Relaxed crystal structures

AgMo6Se2S6 (R-3), relaxed in r2SCAN:
{"group": "R-3", "cell": {"a": 9.367, "c": 11.147}, "sites": [["Ag", "3a", 0, 0, 0], ["Mo", "18f", 0.0126, 0.1739, 0.3968], ["Se", "6c", 0, 0, 0.2206], ["S", "18f", -0.0196, 0.6191, 0.7484]]}
